Relaxed structures from a DFT study of gaseous AlH2(NCO); name: dihydrido(isocyanato)aluminium

They can include metastable forms and fragments. An ion may have rearranged or come apart. Learned potentials proposed many of the starting structures.

The neutral form of AlH2(NCO) (1 Al, 1 C, 2 H, 1 N and 1 O atoms, singlet), relaxed in ωB97X-D3(BJ):
6
pbc="F F F"
Al 0.713 0.288 -0.969
H 0.051 1.073 -2.159
H 2.22 -0.157 -0.919
O -1.67 -0.677 2.273
C -1 -0.404 1.356
N -0.313 -0.124 0.417

The cation of AlH2(NCO) (1 Al, 1 C, 2 H, 1 N and 1 O atoms, charge +1, doublet), relaxed in ωB97X-D3(BJ):
6
pbc="F F F"
Al 0.734 0.253 -1.157
H 0.326 -0.85 -2.182
H 1.607 1.514 -0.876
O -1.51 -0.523 2.378
C -0.903 -0.311 1.427
N -0.254 -0.085 0.409

The anion of AlH2(NCO) (1 Al, 1 C, 2 H, 1 N and 1 O atoms, charge -1, doublet), relaxed in ωB97X-D3(BJ):
6
pbc="F F F"
Al 0.904 -0.296 -0.989
H 0.577 0.775 -2.169
H 2.353 -0.054 -0.293
O -2.152 -0.201 1.957
C -1.276 -0.145 1.147
N -0.407 -0.08 0.347
